Relaxed structures from a DFT study of interstitial H in amorphous InGaZnO4 of low density (5.53 g/cm³)

They can include metastable forms and reference structures, such as a clean host or a free molecule. Learned potentials proposed many of the starting structures, and made any amorphous part.

A periodic cell (Ga24HIn24O96Zn24, charge +1), relaxed in r2SCAN:
169
Lattice="12.9385 0 0 0 12.9385 0 0 0 12.9385" pbc="T T T"
O 10.425 4.25 0.07
O 9.161 11.617 0.062
O 1.013 8.072 0.256
Ga 7.38 11.167 0.4
Ga 3.047 0.485 0.576
O 9.664 7.223 0.57
O 3.947 9.754 0.64
O 1.242 0.047 0.844
O 5.606 2.218 0.769
Zn 0.692 1.866 0.947
O 7.393 5.102 0.856
O 2.186 5.33 0.949
Ga 9.393 0.369 0.952
O 2.779 2.317 1.19
O 12.811 3.487 1.339
O 11.249 0.09 1.385
O 5.515 7.538 1.424
In 12.742 11.472 1.386
In 4.094 6.011 1.539
Zn 10.67 8.339 1.585
O 4.274 12.619 1.618
Zn 6.359 3.754 1.714
O 1.615 10.253 1.659
O 7.695 12.866 1.804
In 10.822 3.536 1.991
O 6.864 10.326 1.985
Ga 0.844 4.838 2.133
In 8.559 6.269 2.131
O 11.851 9.587 2.184
H 3.508 8.237 2.276
In 0.858 8.296 2.316
In 3.556 10.838 2.42
In 5.856 0.801 2.51
O 9.72 1.844 2.539
O 12.909 6.395 2.605
O 2.992 7.55 2.745
Ga 6.271 8.755 2.683
O 4.633 4.377 2.765
Ga 3.231 3.084 2.866
O 9.19 4.491 2.984
Zn 11.002 0.293 3.32
O 6.883 2.64 3.283
O 10.242 7.224 3.287
O 7.412 7.49 3.417
Zn 7.749 11.596 3.369
O 1.738 3.944 3.518
O 4.27 1.809 3.69
Ga 8.666 2.873 3.734
O 4.795 9.406 3.729
O 12.561 11.735 3.68
O 11.8 4.234 3.758
Ga 11.556 6.066 3.894
Ga 12.077 10.002 4.046
O 0.583 8.876 4.281
O 3.398 11.735 4.279
O 6.188 12.541 4.273
Zn 9.134 8.415 4.449
O 9.603 12.432 4.425
Zn 3.857 7.812 4.534
O 8.079 10.071 4.536
O 1.539 1.197 4.588
Ga 3.263 0.575 4.674
In 0.228 2.905 4.713
In 5.623 3.555 4.753
O 11.775 1.312 4.881
Zn 5.011 10.888 5.101
O 10.747 9.698 5.25
Zn 7.011 6.679 5.304
O 7.168 4.772 5.399
O 9.057 2.553 5.482
In 0.228 12.689 5.521
O 12.043 6.494 5.601
Ga 9.238 11.021 5.591
O 3.803 3.801 5.663
O 5.174 7.036 5.7
Zn 0.671 7.659 5.769
O 2.56 7.025 6.024
O 8.632 7.387 6.012
In 10.076 0.849 6.145
In 6.331 0.318 6.25
Zn 2.654 5.136 6.254
O 3.961 0.809 6.384
O 6.191 2.384 6.519
O 12.908 3.891 6.54
O 1.596 11.492 6.598
O 8.329 12.642 6.712
O 11.464 11.953 6.792
In 8.163 3.776 6.939
O 5.581 11.368 6.871
Ga 11.768 5.326 6.98
Ga 4.161 7.44 7.163
O 0.26 8.778 7.267
O 3.972 9.258 7.257
O 9.175 10.184 7.33
O 0.638 0.94 7.426
In 11.429 9.877 7.383
In 4.199 2.766 7.452
Ga 8.823 8.312 7.514
O 10.144 4.765 7.63
In 2.546 0.035 7.743
In 1.977 9.891 7.809
Zn 12.544 2.549 7.858
O 10.905 1.482 8.017
O 2.604 4.336 8.028
O 10.534 8.091 8.245
Zn 8.251 11.576 8.316
O 12.796 5.956 8.397
Ga 4.947 10.479 8.445
O 8.141 2.415 8.61
O 7.426 8.098 8.661
In 12.253 12.714 8.692
O 7.729 5.006 8.841
O 4.512 6.669 8.823
O 3.314 11.368 8.93
O 3.268 1.551 8.964
O 5.234 3.732 9.047
Ga 1.151 4.854 9.035
Zn 0.229 7.728 9.012
O 12.533 10.666 9.145
O 2.059 8.368 9.217
Zn 6.498 6.476 9.254
O 6.555 11.155 9.346
Ga 9.555 5.048 9.374
O 0.266 3.318 9.619
In 9.656 1.499 9.736
Ga 6.885 3.258 9.659
Zn 3.776 4.716 9.817
Ga 3.627 7.931 10.008
O 4.972 9.23 9.99
O 8.612 12.586 9.959
O 0.983 0.012 10.108
Ga 10.429 8.186 10.103
O 2.171 5.72 10.318
In 7.298 9.281 10.33
O 10.127 3.524 10.404
O 11.076 0.111 10.475
O 6.307 1.44 10.467
In 1.7 1.945 10.484
O 9.9 6.447 10.53
O 9.42 9.676 10.486
Ga 6.86 12.579 10.521
Zn 4.443 1.641 10.554
O 12.206 8.367 10.637
Zn 2.577 11.851 10.7
Ga 12.864 10.085 10.899
O 3.284 3.176 11.121
O 6.381 6.972 11.225
Zn 9.995 11.461 11.271
O 7.213 3.936 11.362
O 1.711 10.297 11.399
In 11.973 3.653 11.528
Zn 12.587 0.059 11.72
O 3.274 0.446 11.689
O 12.536 5.591 11.86
O 3.355 7.759 11.85
O 0.123 1.951 11.984
Zn 8.882 3.494 12.218
Ga 6.495 5.437 12.207
In 1.505 6.354 12.152
O 12.102 11.145 12.222
Zn 10.744 6.171 12.345
O 6.969 9.639 12.289
O 6.431 12.389 12.267
O 8.821 1.577 12.536
In 5.278 8.503 12.49
Zn 6.876 1.372 12.56
O 4.774 5.048 12.755
Zn 4.019 3.278 12.881
Ga 2.301 9.369 12.851

A periodic cell (Ga24HIn24O96Zn24, charge +1), relaxed in HSE06:
169
Lattice="12.9385 0 0 0 12.9385 0 0 0 12.9385" pbc="T T T"
O 10.433 4.228 0.064
O 9.142 11.609 0.054
O 1.05 8.051 0.261
Ga 7.372 11.141 0.382
Ga 3.036 0.472 0.575
O 9.679 7.203 0.594
O 3.946 9.722 0.655
O 1.23 0.05 0.841
O 5.603 2.204 0.786
Zn 0.714 1.888 0.928
O 7.38 5.101 0.878
Ga 9.378 0.347 0.961
O 2.182 5.329 0.962
O 2.78 2.305 1.199
O 11.221 0.052 1.402
O 12.805 3.483 1.365
O 5.498 7.518 1.443
In 12.741 11.473 1.382
In 4.086 5.99 1.565
Zn 10.675 8.33 1.611
O 1.614 10.253 1.646
O 4.263 12.608 1.617
Zn 6.344 3.746 1.73
O 7.682 12.86 1.812
In 10.819 3.539 1.991
O 6.887 10.293 1.967
Ga 0.838 4.834 2.147
In 8.564 6.26 2.133
O 11.87 9.584 2.184
H 3.525 8.224 2.27
In 0.875 8.298 2.309
In 3.544 10.831 2.41
In 5.843 0.795 2.515
O 9.733 1.854 2.552
O 12.926 6.403 2.615
O 3.004 7.549 2.742
Ga 6.271 8.742 2.683
O 4.623 4.366 2.783
Ga 3.229 3.075 2.877
O 9.191 4.487 2.98
Zn 11.006 0.29 3.327
O 6.881 2.635 3.302
O 10.248 7.216 3.298
O 7.418 7.48 3.407
Zn 7.733 11.578 3.358
O 1.733 3.927 3.522
O 4.257 1.794 3.692
Ga 8.67 2.872 3.735
O 11.808 4.245 3.746
O 4.797 9.41 3.713
O 12.574 11.735 3.688
Ga 11.573 6.072 3.897
Ga 12.103 10.002 4.042
O 0.6 8.87 4.269
O 3.389 11.736 4.258
O 6.182 12.537 4.265
O 9.616 12.443 4.445
Zn 3.854 7.822 4.532
Zn 9.137 8.402 4.458
O 8.116 10.075 4.52
O 1.525 1.2 4.609
Ga 3.244 0.569 4.677
In 0.214 2.906 4.71
In 5.636 3.535 4.776
O 11.776 1.316 4.889
Zn 4.991 10.896 5.091
O 10.778 9.704 5.25
Zn 7.008 6.672 5.305
O 7.151 4.765 5.439
O 9.057 2.568 5.487
In 0.215 12.694 5.528
O 12.057 6.485 5.604
Ga 9.275 11.014 5.575
O 3.831 3.804 5.686
O 5.177 7.064 5.699
Zn 0.675 7.666 5.772
O 2.569 7.022 6.03
O 8.614 7.406 6.026
In 10.068 0.86 6.134
In 6.342 0.309 6.231
Zn 2.675 5.135 6.27
O 3.936 0.806 6.383
O 6.178 2.35 6.518
O 12.89 3.883 6.532
O 1.585 11.502 6.6
O 8.325 12.671 6.708
O 11.469 11.952 6.797
In 8.181 3.788 6.948
O 5.578 11.382 6.859
Ga 11.774 5.326 6.985
Ga 4.164 7.46 7.156
O 3.966 9.276 7.226
O 0.266 8.8 7.264
O 9.181 10.201 7.314
O 0.628 0.927 7.442
In 11.438 9.889 7.384
In 4.207 2.749 7.452
Ga 8.825 8.336 7.518
O 10.146 4.782 7.64
In 2.535 0.041 7.736
In 1.99 9.895 7.782
Zn 12.55 2.544 7.855
O 10.903 1.479 7.998
O 2.598 4.335 8.039
O 10.533 8.127 8.247
Zn 8.252 11.597 8.295
O 12.812 5.966 8.389
Ga 4.942 10.501 8.423
O 8.143 2.443 8.614
O 7.455 8.107 8.689
In 12.246 12.714 8.692
O 7.73 5.015 8.849
O 4.513 6.689 8.81
O 3.305 11.378 8.912
O 3.256 1.55 8.956
O 5.23 3.716 9.045
Ga 1.15 4.861 9.043
Zn 0.236 7.746 9.009
O 2.074 8.384 9.192
O 12.502 10.68 9.155
Zn 6.505 6.496 9.271
O 6.558 11.185 9.332
Ga 9.549 5.052 9.381
O 0.27 3.321 9.616
In 9.664 1.509 9.697
Ga 6.882 3.267 9.666
Zn 3.765 4.704 9.804
O 4.989 9.245 9.925
O 8.618 12.611 9.941
Ga 3.642 7.958 9.987
O 0.976 0.026 10.111
Ga 10.42 8.204 10.101
O 2.165 5.713 10.334
In 7.279 9.325 10.313
O 10.133 3.519 10.397
O 11.073 0.134 10.462
O 6.303 1.446 10.476
Zn 4.433 1.624 10.542
In 1.696 1.951 10.475
O 9.915 6.455 10.521
O 9.402 9.683 10.488
Ga 6.874 12.599 10.509
O 12.198 8.384 10.629
Zn 2.564 11.853 10.687
Ga 12.858 10.097 10.899
O 3.279 3.16 11.12
O 6.347 6.945 11.246
Zn 9.987 11.474 11.265
O 7.222 3.943 11.364
O 1.704 10.298 11.401
In 11.97 3.656 11.518
Zn 12.582 0.075 11.71
O 3.274 0.435 11.693
O 3.371 7.784 11.822
O 12.542 5.577 11.872
O 0.127 1.974 11.975
Zn 8.889 3.463 12.215
Ga 6.488 5.417 12.229
In 1.506 6.334 12.162
O 12.106 11.159 12.221
O 6.443 12.37 12.247
Zn 10.733 6.155 12.339
O 6.934 9.622 12.269
In 5.281 8.463 12.514
Zn 6.865 1.343 12.58
O 8.803 1.567 12.573
O 4.776 5.027 12.797
Ga 2.314 9.358 12.835
Zn 4.008 3.265 12.884

A periodic cell (Ga24HIn24O96Zn24, charge -1), relaxed in r2SCAN:
169
Lattice="12.9385 0 0 0 12.9385 0 0 0 12.9385" pbc="T T T"
Zn 4.011 3.355 0.019
O 4.895 5.071 0.044
O 9.143 11.669 0.04
O 10.504 4.19 0.057
O 1.054 8.048 0.281
Ga 7.364 11.226 0.387
O 3.98 9.89 0.477
Ga 3.041 0.454 0.588
O 7.716 4.959 0.551
O 9.663 7.155 0.645
O 1.223 0.012 0.807
O 5.661 2.327 0.811
Ga 9.391 0.417 0.939
O 2.213 5.268 0.912
Zn 0.699 1.847 0.961
O 2.768 2.279 1.194
O 11.258 0.067 1.375
O 12.843 3.46 1.407
O 5.588 7.573 1.4
In 12.748 11.418 1.393
O 4.284 12.616 1.628
In 4.067 6.107 1.687
Zn 10.725 8.218 1.669
O 1.653 10.223 1.666
Zn 6.363 3.959 1.777
O 7.701 12.908 1.801
In 10.855 3.549 2.006
O 6.84 10.399 1.963
Ga 0.883 4.852 2.134
In 8.409 6.195 2.154
O 11.868 9.551 2.187
In 1.028 8.216 2.378
In 3.627 10.764 2.385
In 5.853 0.86 2.495
O 9.738 1.835 2.51
O 12.863 6.374 2.565
Ga 6.286 8.806 2.646
O 4.487 4.345 2.826
H 6.689 5.317 2.806
Ga 3.174 3.037 2.9
O 2.885 7.33 2.89
O 9.234 4.466 2.982
Zn 11.013 0.285 3.307
O 6.882 2.617 3.323
O 10.223 7.188 3.342
O 7.485 7.645 3.422
Zn 7.741 11.634 3.358
O 1.692 3.919 3.548
O 4.236 1.765 3.694
Ga 8.668 2.855 3.707
O 4.834 9.438 3.704
O 12.561 11.717 3.683
O 11.771 4.218 3.822
Ga 11.55 6.048 3.905
Ga 12.092 9.966 4.027
O 0.592 8.861 4.304
O 3.386 11.69 4.257
O 6.174 12.551 4.256
Zn 3.89 7.763 4.397
Zn 9.136 8.453 4.433
O 9.617 12.48 4.44
O 8.1 10.137 4.537
O 1.532 1.173 4.603
Ga 3.255 0.521 4.669
In 0.215 2.897 4.729
In 5.618 3.647 4.702
O 11.773 1.305 4.888
Zn 5.018 10.887 5.088
Zn 7.005 6.724 5.227
O 10.762 9.72 5.254
O 9.074 2.586 5.47
O 7.116 4.833 5.495
In 0.212 12.676 5.525
O 12.071 6.488 5.609
O 5.162 7.104 5.649
Ga 9.264 11.058 5.592
O 3.795 3.791 5.659
Zn 0.697 7.651 5.788
O 8.613 7.425 6.003
O 2.528 6.985 6.139
In 6.333 0.332 6.217
In 10.072 0.886 6.16
Zn 2.64 5.109 6.255
O 3.935 0.776 6.393
O 6.179 2.385 6.474
O 12.906 3.882 6.566
O 1.578 11.499 6.622
O 8.33 12.665 6.71
O 11.451 11.966 6.808
In 8.169 3.8 6.929
O 5.598 11.373 6.861
Ga 11.774 5.327 6.983
Ga 4.135 7.453 7.116
O 0.258 8.786 7.284
O 3.971 9.276 7.252
O 9.182 10.206 7.333
O 0.616 0.941 7.438
In 4.205 2.734 7.414
In 11.429 9.885 7.388
Ga 8.822 8.331 7.507
O 10.145 4.787 7.63
In 2.519 0.047 7.775
In 1.99 9.886 7.802
Zn 12.531 2.549 7.884
O 2.584 4.298 8.035
O 10.889 1.49 8.051
O 10.527 8.1 8.249
Zn 8.253 11.603 8.309
O 12.786 5.954 8.417
Ga 4.953 10.491 8.431
O 8.155 2.415 8.576
O 7.434 8.109 8.663
In 12.231 12.731 8.718
O 7.735 5.02 8.834
O 4.512 6.68 8.781
O 3.318 11.375 8.936
O 3.268 1.565 8.981
O 5.231 3.751 8.963
Ga 1.146 4.849 9.038
Zn 0.242 7.725 9.018
Zn 6.49 6.48 9.22
O 2.063 8.382 9.229
O 12.487 10.682 9.162
O 6.565 11.166 9.342
Ga 9.551 5.057 9.381
Ga 6.863 3.237 9.591
O 0.275 3.308 9.633
In 9.639 1.536 9.799
Zn 3.773 4.7 9.758
Ga 3.645 7.928 9.99
O 4.983 9.235 9.958
O 8.625 12.597 9.959
O 0.99 0.021 10.11
Ga 10.429 8.183 10.11
O 2.183 5.706 10.312
In 7.301 9.292 10.325
O 6.288 1.419 10.383
O 10.127 3.552 10.393
O 11.085 0.148 10.515
In 1.726 1.957 10.518
O 9.897 6.452 10.546
O 9.428 9.679 10.495
Ga 6.868 12.588 10.519
Zn 4.445 1.639 10.587
O 12.209 8.365 10.632
Zn 2.573 11.838 10.712
Ga 12.854 10.082 10.901
O 3.338 3.196 11.157
O 6.353 6.958 11.195
O 7.11 3.86 11.291
Zn 10.012 11.467 11.28
O 1.692 10.291 11.403
In 11.969 3.65 11.515
O 3.264 0.445 11.694
Zn 12.608 0.061 11.754
O 12.54 5.598 11.838
O 3.371 7.742 11.826
O 0.149 1.965 11.996
Ga 6.512 5.41 12.159
In 1.521 6.337 12.159
O 12.089 11.138 12.221
O 6.957 9.686 12.27
O 6.427 12.466 12.265
Zn 8.787 3.595 12.36
Zn 10.729 6.137 12.387
Zn 6.862 1.475 12.533
O 8.824 1.626 12.501
In 5.281 8.505 12.487
Ga 2.314 9.362 12.855

A periodic cell (Ga24HIn24O96Zn24, charge -1), relaxed in HSE06:
169
Lattice="12.9385 0 0 0 12.9385 0 0 0 12.9385" pbc="T T T"
Zn 4.011 3.338 0.021
O 9.128 11.667 0.034
O 10.501 4.173 0.052
O 4.891 5.054 0.07
O 1.088 8.028 0.285
Ga 7.361 11.197 0.368
O 3.981 9.862 0.492
Ga 3.032 0.444 0.586
O 7.699 4.952 0.569
O 9.669 7.132 0.67
O 1.214 0.013 0.808
O 5.654 2.307 0.826
Zn 0.717 1.864 0.941
O 2.207 5.266 0.923
Ga 9.377 0.401 0.956
O 2.767 2.268 1.2
O 11.232 0.035 1.391
O 12.831 3.455 1.421
O 5.574 7.554 1.411
In 12.744 11.417 1.388
O 4.275 12.605 1.623
In 4.064 6.083 1.708
Zn 10.722 8.212 1.691
O 1.65 10.215 1.657
Zn 6.356 3.948 1.793
O 7.686 12.903 1.809
O 6.873 10.364 1.944
In 10.848 3.547 2.004
Ga 0.875 4.841 2.141
In 8.409 6.182 2.159
O 11.866 9.563 2.181
In 1.052 8.206 2.372
In 3.611 10.763 2.377
In 5.839 0.853 2.505
O 9.747 1.839 2.526
O 12.882 6.375 2.573
Ga 6.285 8.792 2.639
O 4.482 4.332 2.842
H 6.688 5.314 2.846
Ga 3.173 3.028 2.905
O 2.896 7.318 2.892
O 9.232 4.457 2.975
Zn 11.02 0.279 3.316
O 6.879 2.605 3.341
Zn 7.724 11.612 3.347
O 10.234 7.182 3.357
O 7.488 7.636 3.412
O 1.684 3.896 3.544
O 4.218 1.747 3.692
Ga 8.668 2.853 3.71
O 4.836 9.448 3.682
O 12.574 11.716 3.691
O 11.777 4.224 3.807
Ga 11.569 6.053 3.907
Ga 12.111 9.965 4.016
O 3.375 11.693 4.241
O 0.598 8.849 4.285
O 6.168 12.544 4.25
Zn 3.894 7.782 4.396
Zn 9.134 8.438 4.441
O 8.135 10.139 4.524
O 9.632 12.487 4.46
O 1.515 1.173 4.623
Ga 3.232 0.517 4.673
In 0.2 2.897 4.726
In 5.631 3.638 4.718
O 11.774 1.307 4.896
Zn 5 10.898 5.077
Zn 7.003 6.715 5.229
O 10.791 9.725 5.255
O 9.072 2.599 5.475
O 7.108 4.825 5.527
In 0.201 12.678 5.532
O 12.088 6.475 5.61
O 5.168 7.128 5.649
Ga 9.302 11.049 5.577
O 3.825 3.8 5.68
Zn 0.701 7.658 5.787
O 8.596 7.442 6.017
In 10.065 0.895 6.148
O 2.541 6.99 6.141
In 6.346 0.325 6.198
Zn 2.665 5.114 6.277
O 3.906 0.777 6.392
O 6.163 2.356 6.467
O 12.887 3.872 6.558
O 1.569 11.506 6.624
O 8.328 12.693 6.706
O 5.593 11.391 6.849
O 11.457 11.963 6.812
In 8.195 3.819 6.938
Ga 11.782 5.327 6.988
Ga 4.143 7.474 7.111
O 3.969 9.296 7.224
O 0.267 8.806 7.278
O 9.188 10.222 7.319
In 4.214 2.719 7.412
In 11.44 9.895 7.386
O 0.608 0.927 7.453
Ga 8.825 8.354 7.509
O 10.149 4.807 7.637
In 2.508 0.051 7.768
In 2.004 9.89 7.777
Zn 12.541 2.545 7.884
O 10.889 1.487 8.027
O 2.578 4.299 8.046
O 10.528 8.133 8.249
Zn 8.259 11.623 8.292
O 12.804 5.963 8.409
Ga 4.949 10.514 8.411
O 8.155 2.443 8.576
O 7.466 8.119 8.69
In 12.227 12.729 8.715
O 7.739 5.03 8.836
O 4.517 6.701 8.77
O 3.31 11.385 8.92
O 3.255 1.565 8.972
O 5.226 3.731 8.967
Ga 1.146 4.855 9.05
Zn 0.251 7.742 9.014
Zn 6.499 6.501 9.236
O 2.078 8.4 9.208
O 12.462 10.695 9.17
O 6.57 11.196 9.329
Ga 9.549 5.06 9.388
Ga 6.863 3.248 9.598
O 0.281 3.312 9.632
In 9.652 1.549 9.752
Zn 3.763 4.685 9.754
O 5 9.253 9.903
O 8.631 12.628 9.942
Ga 3.661 7.954 9.972
O 0.984 0.033 10.114
Ga 10.421 8.2 10.106
O 2.179 5.701 10.329
In 7.285 9.335 10.309
O 6.285 1.43 10.402
O 10.145 3.545 10.374
O 11.082 0.169 10.496
In 1.722 1.96 10.51
O 9.911 6.461 10.538
O 9.414 9.688 10.496
Ga 6.882 12.611 10.506
Zn 4.434 1.628 10.571
O 12.201 8.382 10.623
Zn 2.562 11.84 10.701
Ga 12.849 10.093 10.9
O 3.329 3.181 11.159
O 6.32 6.937 11.212
O 7.126 3.881 11.286
Zn 10.009 11.481 11.277
O 1.685 10.293 11.407
In 11.962 3.651 11.51
Zn 12.602 0.074 11.74
O 3.263 0.436 11.697
O 3.385 7.768 11.8
O 12.544 5.582 11.854
O 0.149 1.982 11.986
Ga 6.501 5.398 12.175
In 1.52 6.317 12.169
O 12.09 11.151 12.217
O 6.438 12.439 12.245
O 6.933 9.665 12.252
Zn 8.77 3.579 12.392
Zn 10.714 6.123 12.382
In 5.282 8.475 12.506
Zn 6.855 1.432 12.565
O 8.803 1.625 12.554
Ga 2.325 9.352 12.84

A periodic cell (Ga24HIn24O96Zn24, charge -1), relaxed in r2SCAN:
169
Lattice="12.9385 0 0 0 12.9385 0 0 0 12.9385" pbc="T T T"
O 10.396 4.234 0.073
O 4.798 5.02 0.063
O 9.214 11.641 0.05
O 1.004 8.093 0.293
Ga 7.44 11.163 0.404
O 3.98 9.905 0.495
Ga 3.112 0.531 0.568
O 9.68 7.215 0.553
O 1.288 0.016 0.843
O 5.616 2.104 0.824
O 7.449 5.01 0.838
O 2.164 5.253 0.823
Ga 9.419 0.389 0.952
Zn 0.653 1.797 0.958
O 2.75 2.341 1.154
O 12.78 3.455 1.244
O 5.562 7.585 1.344
O 11.299 0.109 1.391
In 12.793 11.433 1.397
Zn 6.158 3.764 1.614
Zn 10.741 8.293 1.569
In 4.03 6.179 1.664
O 1.666 10.212 1.706
O 4.261 12.628 1.668
O 7.744 12.856 1.803
In 10.82 3.514 1.985
O 6.896 10.349 1.992
Ga 0.81 4.805 2.078
In 8.555 6.26 2.099
O 11.859 9.596 2.164
In 1.016 8.203 2.388
In 3.627 10.778 2.41
In 5.887 0.82 2.516
O 9.701 1.851 2.541
O 12.836 6.357 2.504
Ga 6.273 8.76 2.634
Ga 3.252 3.067 2.83
O 4.588 4.414 2.801
O 2.881 7.348 2.894
O 9.254 4.531 3.022
Zn 11.032 0.258 3.316
O 6.856 2.71 3.281
O 10.226 7.236 3.256
O 1.691 3.829 3.407
O 7.417 7.491 3.378
Zn 7.789 11.604 3.366
O 4.259 1.813 3.706
Ga 8.631 2.918 3.721
O 11.85 4.206 3.711
O 4.863 9.44 3.727
O 12.591 11.686 3.699
Ga 11.516 6.034 3.853
Ga 12.071 9.941 4.021
O 0.51 8.768 4.307
O 3.461 11.709 4.295
O 6.248 12.59 4.276
Zn 9.127 8.415 4.435
O 9.621 12.416 4.409
Zn 3.794 7.877 4.482
O 1.543 1.153 4.609
O 8.063 10.083 4.558
Ga 3.28 0.549 4.68
In 0.235 2.874 4.699
In 5.592 3.644 4.734
O 11.795 1.275 4.87
Zn 5.139 10.929 5.089
O 10.724 9.688 5.226
H 1.328 5.806 5.255
Zn 7.003 6.685 5.255
O 7.206 4.781 5.375
O 9.047 2.547 5.465
In 0.26 12.636 5.537
O 11.815 6.492 5.591
O 5.154 6.956 5.607
Ga 9.257 11.014 5.59
O 3.804 3.902 5.704
Zn 0.667 7.43 5.727
O 8.58 7.428 6.011
In 10.096 0.857 6.117
Zn 2.356 5.033 6.134
In 6.381 0.398 6.245
O 2.686 7.762 6.168
O 3.933 0.831 6.4
O 6.176 2.442 6.511
O 12.788 3.815 6.533
O 1.646 11.427 6.642
O 8.373 12.666 6.707
O 11.499 11.915 6.764
In 8.141 3.764 6.934
O 5.659 11.485 6.875
Ga 11.7 5.298 6.956
Ga 4.327 7.47 7.133
O 0.243 8.704 7.187
In 2.195 9.582 7.304
O 9.19 10.19 7.336
O 0.652 0.874 7.442
In 4.153 2.785 7.43
O 4.35 9.29 7.424
In 11.454 9.829 7.354
Ga 8.812 8.322 7.524
O 10.091 4.73 7.643
In 2.586 12.908 7.8
Zn 12.531 2.482 7.859
O 10.889 1.429 8.021
O 2.53 4.395 7.973
O 10.522 8.065 8.226
Zn 8.312 11.611 8.313
O 12.747 5.961 8.355
Ga 5.067 10.598 8.508
O 8.124 2.415 8.621
O 7.444 8.102 8.709
In 12.237 12.664 8.699
O 4.532 6.703 8.84
O 7.702 5.002 8.862
Zn 0.348 7.736 8.939
O 3.238 1.594 8.958
Ga 1.072 4.839 9.02
O 3.537 11.507 9.029
O 5.186 3.718 9.061
O 2.128 8.513 9.116
O 12.274 10.638 9.212
Zn 6.511 6.486 9.32
Ga 9.533 5.033 9.388
O 6.663 11.125 9.38
O 0.221 3.291 9.607
Ga 6.856 3.264 9.659
Zn 3.723 4.843 9.653
In 9.662 1.519 9.763
Ga 3.64 8.043 9.988
O 8.637 12.613 9.961
Ga 10.518 8.162 10.077
O 1.003 12.879 10.085
O 2.079 5.794 10.244
O 5.036 9.252 10.206
In 1.678 1.909 10.438
O 10.114 3.526 10.422
In 7.404 9.273 10.389
O 11.102 0.146 10.506
O 6.275 1.441 10.47
O 9.907 6.447 10.515
O 9.514 9.644 10.522
Ga 6.882 12.603 10.524
Zn 4.42 1.795 10.592
O 12.311 8.3 10.607
Zn 2.653 11.831 10.722
Ga 12.893 10.059 10.873
O 3.17 3.297 11.034
O 6.36 6.93 11.262
Zn 10.08 11.444 11.279
O 7.151 3.935 11.367
O 1.719 10.302 11.406
In 11.955 3.607 11.571
Zn 12.639 0.011 11.716
O 3.261 0.52 11.675
O 3.297 7.755 11.823
O 12.509 5.557 11.851
O 0.146 1.915 11.966
In 1.428 6.448 12.082
O 12.133 11.11 12.226
Zn 8.79 3.524 12.301
Ga 6.444 5.422 12.262
Zn 10.723 6.143 12.332
O 7.079 9.595 12.346
O 6.467 12.358 12.261
In 5.268 8.576 12.42
O 8.825 1.587 12.529
Zn 6.868 1.354 12.587
Zn 3.343 3.761 12.844
Ga 2.312 9.379 12.874
